Relaxed structures from a DFT study of these cases:
- an As dangling bond (backed by two Ga and one In) with added H near the interface of Al2O3 on In0.5Ga0.5As(110)
- an As dangling bond (backed by two Ga and one In) near the interface of Al2O3 on In0.5Ga0.5As(110)

They can include metastable forms and reference structures, such as a clean host or a free molecule. Learned potentials proposed many of the starting structures, and made any amorphous part.

A periodic cell (Al60As54Ga30H5In24O90, charge -1), relaxed in r2SCAN:
263
Lattice="11.849 0 0 0 12.4576 0 0.4713 -0.3127 30.4117" pbc="T T T"
As 1.639 4.139 0.126
As 1.595 8.252 0.155
As 7.367 8.286 0.164
As 1.627 0.011 0.293
As 7.811 4.168 0.431
Ga 3.07 6.216 0.459
Ga 9.068 1.926 0.651
Ga 8.894 6.474 0.666
Ga 8.938 10.053 0.728
Ga 2.709 10.312 0.787
As 7.72 12.303 0.783
Ga 2.763 2.122 0.857
H 8.508 12.325 2.077
In 0.23 4.143 2.365
In 0.274 8.243 2.434
In 6.047 8.233 2.448
In 6.095 4.197 2.491
As 4.412 6.193 2.547
As 10.445 6.215 2.549
In 0.175 12.394 2.498
As 4.446 2.139 2.616
As 10.472 2.051 2.626
As 4.368 10.262 2.579
As 10.456 10.274 2.628
In 5.802 12.398 2.658
As 7.665 8.253 4.533
As 1.72 -0.034 4.637
Ga 8.924 1.984 4.612
As 7.644 4.114 4.598
As 1.711 4.153 4.581
Ga 9.038 6.184 4.625
As 1.739 8.243 4.613
Ga 9.003 10.33 4.645
As 7.547 12.373 4.625
Ga 3.062 2.072 4.708
Ga 3.146 6.194 4.658
Ga 3.067 10.333 4.697
As 10.284 2.013 6.632
In 11.931 4.099 6.642
In 6.118 8.271 6.646
In 0.12 0.005 6.744
In 6.065 4.127 6.714
As 4.515 6.228 6.696
As 10.371 6.193 6.709
In 0.115 8.275 6.676
As 4.491 10.318 6.707
As 10.371 10.361 6.696
In 6.035 -0.021 6.773
As 4.437 2.06 6.766
H 2.295 4.95 8.721
Ga 3.141 6.237 8.746
As 7.645 -0.043 8.834
Ga 3.031 1.912 8.821
Ga 9.041 2.019 8.809
As 0.872 2.928 8.78
As 7.659 4.092 8.804
Ga 9.016 6.173 8.799
As 1.714 8.227 8.751
As 7.668 8.254 8.767
Ga 3.106 10.217 8.759
Ga 9.012 10.338 8.77
As 1.772 12.222 8.773
In 11.964 0.008 10.802
As 4.494 6.209 10.811
In 11.972 8.281 10.838
As 4.498 10.306 10.799
As 10.36 10.359 10.836
In 6.025 -0.028 10.906
As 4.428 2.037 10.884
In 6.042 4.107 10.881
In 11.93 4.084 10.92
As 10.374 6.188 10.889
In 6.099 8.248 10.873
As 10.271 2.019 10.985
Ga 3.123 6.192 12.844
Ga 3.152 10.331 12.85
Ga 8.915 10.355 12.847
As 1.749 -0.075 12.892
As 1.775 4.108 12.937
As 1.752 8.265 12.895
Ga 3.109 2.007 12.99
Ga 8.893 1.978 13.006
As 7.573 4.098 13.025
Ga 8.983 6.15 12.955
As 7.635 8.227 12.984
As 7.519 -0.063 13.057
In 11.858 -0.099 14.839
In 11.927 8.314 14.917
As 10.273 10.301 14.852
As 4.522 10.374 14.908
As 10.435 2.046 14.973
In 12.044 4.092 15.022
As 4.357 6.172 14.981
As 10.425 6.156 14.986
In 5.988 8.219 15.042
In 5.975 4.094 15.132
As 4.437 1.996 15.153
In 6.187 -0.031 15.349
Ga 2.595 6.456 16.685
Ga 2.951 10.271 16.755
As 1.582 -0.094 16.936
Ga 8.93 10.278 16.914
Ga 2.794 2.02 17.01
As 7.908 3.844 16.988
Ga 9.016 6.03 16.996
As 7.575 8.071 17.167
As 1.312 8.446 17.156
Ga 9.577 1.793 17.279
As 1.497 4.25 17.324
As 7.815 -0.013 17.453
H 3.892 10.346 18.029
H 7.19 3.977 18.319
O 3.585 6.644 18.32
O 10.34 9.984 18.281
O 10.797 2.805 18.455
O 3.41 1.44 18.902
O 9.98 5.535 18.857
O 10.469 0.471 19.056
O 4.98 4.062 19.131
Al 11.339 4.418 19.07
Al 10.999 11.337 19.193
Al 2.112 0.14 19.289
Al 3.785 5.28 19.389
Al 3.874 7.847 19.569
Al 7.053 8.434 19.61
O 5.178 9.023 19.582
Al 9.751 9.098 19.717
O 8.057 9.865 19.681
O 0.802 11.172 19.741
O 8.777 7.656 19.884
Al 11.172 1.811 19.959
Al 4.029 2.677 19.989
O 6.274 11.556 20.07
O 2.783 4.075 20.237
O 1.114 1.358 20.276
Al 9.011 6.019 20.252
Al 4.864 10.606 20.335
O 3.212 11.286 20.267
O 5.943 2.293 20.407
Al 6.249 4.012 20.379
O 0.732 5.708 20.421
O 2.314 8.369 20.352
O 7.354 5.384 20.536
O 4.527 6.493 20.515
Al 1.902 10.109 20.545
O 10.966 3.603 20.737
O 11.299 8.538 20.665
Al 6.323 0.669 20.753
O 10.078 10.736 20.76
Al 8.113 11.194 20.755
Al 0.803 7.397 20.896
O 8.053 0.52 21.11
O 6.705 7.938 21.389
Al 1.666 4.61 21.496
Al 5.943 6.313 21.6
O 10.68 1.192 21.696
O 3.559 2.139 21.68
Al 1.868 1.78 21.802
O 5.451 4.49 21.912
O 9.838 5.923 21.875
Al 11.187 9.947 21.968
O 5.257 0.408 22.081
O 4.984 10.177 22.108
Al 9.02 1.4 22.232
Al 10.23 4.192 22.242
O 1.197 9.96 22.159
O 7.767 10.476 22.388
O 1.15 3.195 22.534
Al 6.465 9.246 22.543
O 8.757 3.136 22.605
O 2.63 5.434 22.722
O 0.58 7.083 22.715
O 1.427 0.492 22.967
Al 4.833 1.968 22.998
Al 10.639 7.148 23.001
Al 11.48 0.416 23.063
O 5.203 6.587 23.171
O 10.424 8.876 23.173
Al 4.767 11.6 23.239
Al 4.33 5.021 23.336
O 11.042 11.237 23.295
O 8.946 0.43 23.714
O 11.141 4.379 23.731
Al 1.974 9.66 23.719
O 2.903 8.178 23.827
O 6.463 1.962 23.892
Al 1.971 6.617 23.917
Al 7.965 11.375 23.942
Al 7.609 3.297 24.106
O 4.286 3.412 24.052
O 3.216 10.891 24.141
O 4.101 0.728 24.162
O 6.146 8.731 24.178
O 6.268 11.68 24.191
Al 0.48 2.989 24.315
O 11.193 1.55 24.377
Al 4.537 7.645 24.405
Al 2.357 0.558 24.496
O 6.946 4.757 24.643
O 10.138 6.712 24.626
Al 10.721 10.03 24.592
O 3.605 6.024 24.913
O 0.702 9.671 24.909
O 2.075 2.233 24.966
O 8.865 10.26 24.952
Al 9.513 1.27 25.233
Al 6.015 0.658 25.278
O 8.833 2.914 25.346
Al 11.245 5.333 25.272
O 0.916 6.397 25.393
Al 3.703 2.789 25.589
O 12.106 3.839 25.873
Al 6.564 8.514 25.898
O 2.061 -0.204 26.05
O 7.733 0.466 25.965
Al 3.337 11.029 25.982
O 7.536 7.017 26.067
O 4.831 8.178 26.126
Al 9.287 7.036 26.16
O 5.034 1.807 26.339
Al 6.866 5.315 26.276
O 4.948 11.47 26.306
O 10.779 10.327 26.361
Al 3.789 5.61 26.645
O 3.002 3.988 26.748
O 10.205 5.647 26.765
O 2.531 9.708 26.823
Al 0.66 9.951 26.765
Al 8.993 10.103 26.783
O 10.097 1.416 26.882
O 7.145 9.824 26.923
O 5.386 5.436 27.063
Al 1.19 6.825 27.142
Al 8.999 3.055 27.151
Al 1.333 3.671 27.282
O 9.462 8.377 27.284
O 2.909 6.965 27.43
O 7.748 4.318 27.472
Al 3.747 8.567 27.521
O 12.153 8.283 27.573
Al 7.937 0.347 27.732
Al 5.77 10.741 27.696
Al 1.771 0.312 27.847
O 0.957 1.968 27.821
O 0.749 5.283 27.952
O 0.507 11.448 27.958
O 9.088 11.469 27.976
Al 4.98 1.223 28.089
O 3.417 0.551 28.232
Al 11.099 1.853 28.246
O 6.297 -0.115 28.3
O 8.047 2.001 28.267
O 10.418 3.505 28.312
Al 10.864 5.211 28.359
O 4.748 9.588 28.48
Al 10.676 8.258 28.628
Al 10.735 11.481 28.792
Al 6.964 3.338 28.852
O 5.439 2.592 29.02
O 10.518 6.611 29.35
O 10.71 0.704 29.498
O 10.594 9.816 29.489
H 4.605 5.912 29.714

A periodic cell (Al60As54Ga30H5In24O90, net moment 1 μB), relaxed in r2SCAN:
263
Lattice="11.849 0 0 0 12.4576 0 0.4713 -0.3127 30.4117" pbc="T T T"
As 1.657 4.136 0.117
As 1.617 8.241 0.155
As 7.361 8.276 0.162
As 1.645 0 0.284
As 7.815 4.159 0.427
Ga 3.091 6.206 0.46
Ga 9.071 1.915 0.639
Ga 8.894 6.469 0.655
Ga 8.935 10.043 0.718
Ga 2.78 2.114 0.837
Ga 2.73 10.305 0.776
As 7.726 12.295 0.786
H 8.526 12.312 2.072
In 0.235 4.14 2.336
In 0.277 8.233 2.415
In 6.055 8.221 2.445
In 6.115 4.182 2.49
As 10.447 6.208 2.542
In 0.181 12.38 2.47
As 10.487 2.043 2.616
As 4.458 2.131 2.609
As 4.427 6.176 2.556
As 4.391 10.258 2.576
As 10.461 10.264 2.617
In 5.824 12.397 2.66
As 7.669 8.254 4.536
As 1.734 -0.048 4.607
Ga 8.962 1.992 4.609
As 1.711 4.135 4.561
As 7.663 4.109 4.607
Ga 3.137 6.186 4.646
Ga 9.046 6.187 4.618
As 1.745 8.237 4.597
Ga 9.013 10.325 4.629
As 7.577 12.383 4.631
Ga 3.07 2.061 4.684
Ga 3.08 10.322 4.677
In 11.872 4.041 6.562
In 6.119 8.281 6.644
In 0.126 -0.052 6.68
As 4.443 2.049 6.749
As 10.304 1.966 6.673
In 6.074 4.114 6.713
As 4.525 6.221 6.679
As 10.376 6.176 6.71
In 0.126 8.252 6.652
As 4.481 10.329 6.704
As 10.371 10.329 6.689
In 6.048 -0.029 6.76
As 7.643 -0.058 8.832
Ga 3.074 1.897 8.818
Ga 9.01 2.009 8.806
As 1.33 3.583 8.772
As 7.661 4.091 8.802
H 2.285 5.016 8.754
Ga 9.023 6.17 8.798
Ga 3.231 6.421 8.754
As 1.697 8.321 8.75
As 7.671 8.251 8.765
Ga 3.096 10.32 8.754
Ga 9.023 10.332 8.768
As 1.707 12.33 8.773
As 4.511 6.212 10.837
As 4.489 10.324 10.789
As 10.359 10.325 10.841
In 11.971 -0.056 10.867
In 6.036 -0.027 10.915
As 4.431 2.034 10.894
As 10.297 1.969 10.935
In 6.053 4.099 10.88
As 10.381 6.169 10.884
In 6.105 8.267 10.873
In 11.983 8.258 10.861
In 11.883 4.028 10.986
As 1.761 -0.086 12.923
As 1.776 4.097 12.949
Ga 3.119 6.19 12.862
As 1.759 8.263 12.909
Ga 3.165 10.325 12.855
Ga 8.924 10.354 12.86
As 7.553 -0.044 13.042
Ga 3.115 2.001 13.011
Ga 8.934 1.994 13.005
As 7.595 4.099 13.011
Ga 8.996 6.158 12.959
As 7.641 8.232 12.981
In 11.861 -0.106 14.87
In 11.935 8.317 14.937
As 10.275 10.298 14.862
As 4.554 10.376 14.888
As 10.45 2.046 14.981
In 12.049 4.096 15.044
As 4.373 6.16 14.981
As 10.431 6.16 14.993
In 5.999 8.21 15.046
In 6.002 4.086 15.131
As 4.45 1.998 15.156
In 6.207 -0.023 15.336
Ga 2.61 6.455 16.691
Ga 2.993 10.293 16.745
As 1.609 -0.089 16.93
Ga 8.921 10.272 16.922
Ga 2.804 2.03 17.02
As 7.921 3.837 16.988
Ga 9.018 6.027 17.009
As 7.574 8.067 17.17
As 1.354 8.468 17.153
Ga 9.597 1.773 17.307
As 1.504 4.257 17.328
As 7.812 -0.016 17.447
H 3.951 10.395 18
H 7.164 3.985 18.293
O 3.589 6.64 18.327
O 10.333 9.986 18.282
O 10.815 2.816 18.455
O 3.406 1.444 18.902
O 9.978 5.54 18.857
O 10.47 0.482 19.033
O 4.983 4.06 19.137
Al 11.343 4.432 19.09
Al 10.986 11.341 19.199
Al 2.108 0.138 19.292
Al 3.792 5.28 19.4
Al 3.866 7.844 19.579
Al 7.043 8.435 19.616
O 5.168 9.021 19.58
Al 9.743 9.098 19.719
O 8.05 9.866 19.681
O 0.793 11.176 19.733
O 8.767 7.655 19.878
Al 11.17 1.817 19.963
Al 4.026 2.678 19.995
O 6.267 11.557 20.069
O 2.779 4.078 20.237
O 1.11 1.359 20.275
Al 9.003 6.021 20.254
Al 4.856 10.606 20.334
O 3.201 11.278 20.256
O 5.937 2.291 20.416
Al 6.246 4.008 20.393
O 0.714 5.698 20.415
O 2.301 8.363 20.351
O 7.35 5.381 20.537
O 4.523 6.493 20.525
Al 1.887 10.105 20.54
O 10.949 3.601 20.741
O 11.289 8.538 20.662
Al 6.314 0.666 20.761
O 10.07 10.741 20.759
Al 8.1 11.191 20.761
Al 0.789 7.391 20.896
O 8.046 0.518 21.109
O 6.699 7.938 21.391
Al 1.661 4.609 21.498
Al 5.939 6.313 21.609
O 10.671 1.185 21.69
O 3.551 2.14 21.681
Al 1.86 1.78 21.804
O 5.448 4.492 21.919
O 9.829 5.925 21.875
Al 11.177 9.947 21.971
O 5.242 0.403 22.082
O 4.975 10.175 22.107
Al 9.012 1.399 22.232
Al 10.215 4.192 22.247
O 1.186 9.961 22.155
O 7.758 10.475 22.392
O 1.141 3.195 22.532
Al 6.455 9.245 22.547
O 8.746 3.134 22.607
O 2.624 5.435 22.721
O 0.57 7.077 22.71
O 1.419 0.491 22.966
Al 4.823 1.966 23.002
Al 10.628 7.147 23.003
Al 11.47 0.414 23.062
O 5.197 6.588 23.177
O 10.415 8.875 23.174
Al 4.756 11.596 23.241
Al 4.324 5.022 23.342
O 11.032 11.235 23.298
O 8.936 0.428 23.714
O 11.131 4.379 23.731
Al 1.963 9.659 23.717
O 2.891 8.177 23.827
O 6.452 1.958 23.892
Al 1.962 6.616 23.917
Al 7.954 11.374 23.947
Al 7.597 3.294 24.109
O 4.276 3.411 24.053
O 3.205 10.889 24.139
O 4.092 0.728 24.168
O 6.134 8.733 24.182
O 6.256 11.676 24.193
Al 0.469 2.988 24.313
O 11.182 1.551 24.374
Al 4.526 7.647 24.407
Al 2.347 0.558 24.495
O 6.931 4.753 24.648
O 10.127 6.711 24.627
Al 10.711 10.029 24.596
O 3.596 6.024 24.915
O 0.691 9.671 24.91
O 2.063 2.232 24.968
O 8.856 10.258 24.956
Al 9.504 1.269 25.232
Al 6.003 0.657 25.278
O 8.822 2.912 25.348
Al 11.233 5.332 25.27
O 0.905 6.395 25.393
Al 3.695 2.786 25.589
O 12.091 3.837 25.872
Al 6.553 8.513 25.9
O 2.051 -0.207 26.047
O 7.721 0.461 25.964
Al 3.327 11.024 25.979
O 7.524 7.015 26.07
O 4.82 8.179 26.13
Al 9.274 7.033 26.159
O 5.028 1.807 26.344
Al 6.853 5.313 26.28
O 4.934 11.468 26.312
O 10.77 10.324 26.367
Al 3.78 5.609 26.647
O 2.993 3.986 26.748
O 10.194 5.646 26.766
O 2.52 9.707 26.826
Al 0.652 9.948 26.766
Al 8.981 10.1 26.785
O 10.087 1.411 26.882
O 7.134 9.821 26.929
O 5.375 5.434 27.073
Al 1.182 6.821 27.141
Al 8.986 3.051 27.152
Al 1.324 3.67 27.273
O 9.451 8.373 27.286
O 2.9 6.962 27.434
O 7.736 4.313 27.478
Al 3.736 8.565 27.523
O 12.146 8.279 27.577
Al 7.923 0.342 27.731
Al 5.757 10.737 27.7
Al 1.761 0.315 27.832
O 0.947 1.97 27.822
O 0.74 5.278 27.953
O 0.498 11.453 27.96
O 9.076 11.466 27.98
Al 4.969 1.219 28.09
O 3.402 0.559 28.234
Al 11.089 1.853 28.243
O 6.285 -0.119 28.305
O 8.036 1.995 28.27
O 10.406 3.503 28.315
Al 10.855 5.207 28.355
O 4.733 9.587 28.491
Al 10.667 8.254 28.622
Al 10.725 11.48 28.786
Al 6.951 3.331 28.852
O 5.428 2.582 29.036
O 10.512 6.606 29.353
O 10.702 0.706 29.503
O 10.587 9.813 29.489
H 4.637 5.905 29.728

A periodic cell (Al60As54Ga30H5In24O90, net moment 1 μB), relaxed in r2SCAN:
263
Lattice="11.849 0 0 0 12.4576 0 0.4713 -0.3127 30.4117" pbc="T T T"
As 1.66 4.139 0.108
As 1.635 8.241 0.156
As 7.358 8.267 0.156
As 1.633 -0.003 0.283
As 7.816 4.153 0.425
Ga 3.101 6.202 0.463
Ga 9.068 1.91 0.641
Ga 8.896 6.464 0.652
Ga 8.932 10.032 0.716
Ga 2.777 2.11 0.823
Ga 2.735 10.313 0.774
As 7.728 12.287 0.785
H 8.539 12.3 2.065
In 0.235 4.135 2.325
In 0.287 8.221 2.41
In 6.038 8.23 2.431
In 6.116 4.171 2.488
As 10.444 6.206 2.538
In 0.173 12.364 2.47
As 10.496 2.04 2.613
As 4.457 2.123 2.594
As 4.433 6.171 2.562
As 10.46 10.241 2.615
As 4.394 10.275 2.575
In 5.848 12.405 2.683
As 7.612 8.271 4.542
Ga 9.012 2.027 4.633
As 1.713 4.112 4.55
As 7.666 4.114 4.604
Ga 3.132 6.16 4.646
Ga 9.002 6.221 4.59
As 1.745 8.218 4.602
Ga 9.013 10.312 4.628
As 1.738 12.389 4.598
As 7.637 12.398 4.632
Ga 3.077 2.034 4.671
Ga 3.083 10.302 4.674
In 11.878 4.15 6.553
In 0.142 -0.052 6.672
As 4.501 1.985 6.7
As 10.377 2.013 6.708
In 6.078 4.081 6.709
As 4.465 6.15 6.718
As 10.311 6.222 6.669
In 6.068 8.226 6.669
In 0.116 8.251 6.657
As 4.481 10.315 6.703
As 10.374 10.338 6.689
In 6.098 12.379 6.739
As 1.701 8.32 8.749
As 7.666 -0.052 8.831
Ga 3.245 1.787 8.825
Ga 9.029 2.023 8.802
H 2.311 3.21 8.79
As 7.664 4.09 8.801
As 1.339 4.609 8.76
Ga 9.014 6.181 8.799
Ga 3.082 6.305 8.758
As 7.656 8.253 8.763
Ga 3.097 10.324 8.752
Ga 9.025 10.332 8.766
As 1.714 12.344 8.772
As 4.46 6.147 10.798
In 6.06 8.219 10.847
As 4.494 10.314 10.783
As 10.364 10.333 10.837
In 6.094 -0.076 10.94
In 11.989 -0.058 10.872
As 4.497 1.973 10.949
As 10.374 2.016 10.89
In 6.064 4.072 10.885
As 10.324 6.211 10.922
In 11.975 8.257 10.855
In 11.898 4.134 10.978
Ga 3.171 10.308 12.849
As 1.766 -0.104 12.931
As 1.784 4.075 12.948
Ga 3.119 6.166 12.86
As 1.764 8.246 12.9
Ga 8.933 10.341 12.858
As 7.624 -0.025 13.041
Ga 3.128 1.974 13.024
Ga 8.991 2.032 12.975
As 7.608 4.111 13.015
Ga 8.965 6.197 12.988
As 7.593 8.248 12.97
In 11.855 -0.12 14.868
In 11.961 8.312 14.946
As 10.281 10.274 14.863
As 4.568 10.396 14.874
As 10.465 2.045 14.979
In 12.056 4.096 15.043
As 4.381 6.157 14.975
As 10.437 6.165 15.002
In 6.008 4.079 15.13
In 5.989 8.221 15.056
As 4.455 1.994 15.167
In 6.235 -0.011 15.317
Ga 2.623 6.461 16.689
Ga 3.025 10.333 16.742
As 1.602 -0.079 16.93
Ga 8.924 10.263 16.92
Ga 2.802 2.036 17.027
As 7.926 3.834 16.989
Ga 9.026 6.023 17.016
As 7.575 8.061 17.169
As 1.397 8.494 17.153
Ga 9.598 1.774 17.306
As 1.507 4.269 17.328
As 7.819 -0.021 17.442
H 4 10.467 17.983
H 7.169 3.973 18.295
O 3.598 6.633 18.327
O 10.332 9.981 18.282
O 10.821 2.815 18.455
O 3.404 1.44 18.906
O 9.977 5.538 18.861
O 10.467 0.481 19.035
O 4.982 4.055 19.14
Al 11.345 4.431 19.094
Al 10.981 11.338 19.199
Al 2.104 0.134 19.293
Al 3.79 5.273 19.401
Al 3.862 7.836 19.582
Al 7.039 8.431 19.613
O 5.16 9.017 19.575
Al 9.739 9.094 19.719
O 8.046 9.862 19.679
O 0.787 11.173 19.734
O 8.763 7.652 19.88
Al 11.169 1.815 19.964
Al 4.024 2.673 19.998
O 6.264 11.554 20.067
O 2.776 4.072 20.238
O 1.107 1.354 20.278
Al 9 6.017 20.256
Al 4.851 10.603 20.326
O 3.195 11.271 20.253
O 5.936 2.287 20.418
Al 6.244 4.004 20.396
O 0.71 5.692 20.415
O 2.296 8.356 20.353
O 7.346 5.378 20.539
O 4.515 6.487 20.531
Al 1.881 10.098 20.538
O 10.945 3.597 20.742
O 11.286 8.533 20.662
Al 6.312 0.662 20.762
O 10.066 10.736 20.759
Al 8.097 11.186 20.761
Al 0.785 7.385 20.898
O 8.044 0.513 21.109
O 6.691 7.936 21.388
Al 1.659 4.603 21.5
Al 5.935 6.309 21.61
O 10.668 1.181 21.691
O 3.548 2.136 21.684
Al 1.858 1.775 21.806
O 5.446 4.486 21.922
O 9.825 5.92 21.876
Al 11.174 9.943 21.97
O 5.239 0.4 22.082
O 4.97 10.172 22.101
Al 9.009 1.394 22.233
Al 10.211 4.187 22.248
O 1.182 9.957 22.155
O 7.754 10.471 22.391
O 1.138 3.19 22.533
Al 6.449 9.243 22.545
O 8.742 3.129 22.608
O 2.621 5.43 22.723
O 0.566 7.071 22.711
O 1.416 0.487 22.968
Al 4.821 1.961 23.004
Al 10.625 7.142 23.004
Al 11.468 0.41 23.063
O 5.196 6.583 23.18
O 10.413 8.871 23.174
Al 4.753 11.591 23.239
Al 4.321 5.017 23.344
O 11.028 11.231 23.297
O 8.933 0.424 23.715
O 11.128 4.375 23.732
Al 1.96 9.654 23.717
O 2.888 8.172 23.827
O 6.449 1.953 23.895
Al 1.959 6.611 23.918
Al 7.95 11.37 23.947
Al 7.593 3.289 24.111
O 4.273 3.407 24.056
O 3.204 10.883 24.139
O 4.089 0.722 24.168
O 6.129 8.73 24.181
O 6.252 11.671 24.193
Al 0.466 2.984 24.315
O 11.179 1.546 24.375
Al 4.523 7.643 24.408
Al 2.345 0.555 24.497
O 6.928 4.748 24.65
O 10.124 6.707 24.627
Al 10.708 10.025 24.595
O 3.593 6.02 24.916
O 0.689 9.668 24.91
O 2.061 2.228 24.97
O 8.853 10.254 24.955
Al 9.501 1.264 25.233
Al 5.997 0.649 25.28
O 8.819 2.907 25.349
Al 11.23 5.328 25.272
O 0.902 6.392 25.393
Al 3.692 2.783 25.592
O 12.089 3.834 25.874
Al 6.55 8.51 25.899
O 2.052 -0.21 26.05
O 7.717 0.455 25.965
Al 3.325 11.019 25.978
O 7.52 7.012 26.069
O 4.816 8.177 26.13
Al 9.27 7.029 26.159
O 5.022 1.802 26.345
Al 6.85 5.31 26.281
O 4.932 11.467 26.313
O 10.767 10.32 26.366
Al 3.778 5.605 26.647
O 2.99 3.983 26.75
O 10.19 5.641 26.766
O 2.518 9.704 26.826
Al 0.649 9.946 26.766
Al 8.978 10.097 26.785
O 10.084 1.406 26.883
O 7.131 9.819 26.928
O 5.372 5.431 27.074
Al 1.179 6.819 27.141
Al 8.983 3.048 27.152
Al 1.321 3.667 27.276
O 9.447 8.37 27.285
O 2.897 6.959 27.436
O 7.733 4.31 27.478
Al 3.733 8.562 27.525
O 12.144 8.277 27.578
Al 7.921 0.338 27.731
Al 5.755 10.734 27.7
Al 1.759 0.311 27.835
O 0.944 1.966 27.823
O 0.736 5.276 27.953
O 0.494 11.451 27.959
O 9.074 11.463 27.98
Al 4.967 1.216 28.091
O 3.399 0.558 28.243
Al 11.086 1.849 28.243
O 6.282 -0.122 28.306
O 8.033 1.992 28.269
O 10.403 3.499 28.315
Al 10.852 5.204 28.354
O 4.731 9.585 28.491
Al 10.663 8.251 28.62
Al 10.722 11.477 28.787
Al 6.949 3.328 28.852
O 5.426 2.579 29.035
O 10.51 6.605 29.35
O 10.698 0.704 29.505
O 10.585 9.809 29.488
H 4.654 5.899 29.737
